Relaxed point defects in YSr2Cu3O6 (P4/mmm)

Each is one defect in a periodic cell, named by the atoms that it adds and removes. Nearby atoms may have rearranged, and its site needn't be the most stable one. Unless it was free, the lattice is the bulk crystal's, which may come from another functional.

One interstitial O atom (Cu12O25Sr8Y4), relaxed in r2SCAN with the lattice free:
49
Lattice="0 -7.5463 0.0013 3.8109 -3.7708 -11.4442 15.2435 0.0047 -22.8896" pbc="T T T"
O 17.157 -7.514 -29.982
O 17.157 -3.795 -29.966
O 15.214 -9.429 -27.151
O 15.273 -5.658 -27.145
Cu 15.242 -7.544 -26.951
Cu 15.252 -3.769 -26.952
Sr 13.347 -9.444 -25.182
Sr 13.347 -5.644 -25.185
O 15.069 -7.544 -24.669
O 15.243 -3.771 -24.662
Cu 11.475 -3.771 -22.875
Cu 15.218 -3.771 -22.875
O 11.626 -7.542 -21.079
O 11.449 -3.77 -21.087
Sr 13.347 -5.642 -20.566
Sr 13.347 -1.895 -20.564
Cu 11.451 -7.542 -18.796
Cu 11.442 -3.771 -18.796
O 9.536 -7.513 -18.723
O 9.536 -3.801 -18.67
O 11.479 -5.658 -18.596
O 11.42 -1.882 -18.605
Y 9.536 -9.435 -17.202
Y 9.536 -5.655 -17.201
O 9.536 -7.573 -15.766
O 9.536 -3.745 -15.781
O 7.609 -9.434 -15.699
O 7.668 -5.658 -15.706
Cu 7.631 -7.545 -15.507
Cu 7.641 -3.773 -15.507
Sr 5.725 -9.471 -13.607
Sr 5.725 -5.623 -13.601
O 7.639 -7.546 -13.216
O 7.813 -3.773 -13.225
Cu 3.838 -3.773 -11.43
O 5.725 -3.776 -11.429
Cu 7.612 -3.773 -11.43
O 3.811 -7.546 -9.642
O 3.634 -3.771 -9.635
Sr 5.725 -5.618 -9.252
Sr 5.725 -1.92 -9.257
Cu 3.819 -7.546 -7.351
Cu 3.809 -3.771 -7.352
O 3.841 -5.657 -7.16
O 3.781 -1.887 -7.152
Y 1.914 -5.656 -5.657
Y 1.914 -1.889 -5.658
O 1.914 -3.745 -4.189
O 1.914 -7.578 -4.136
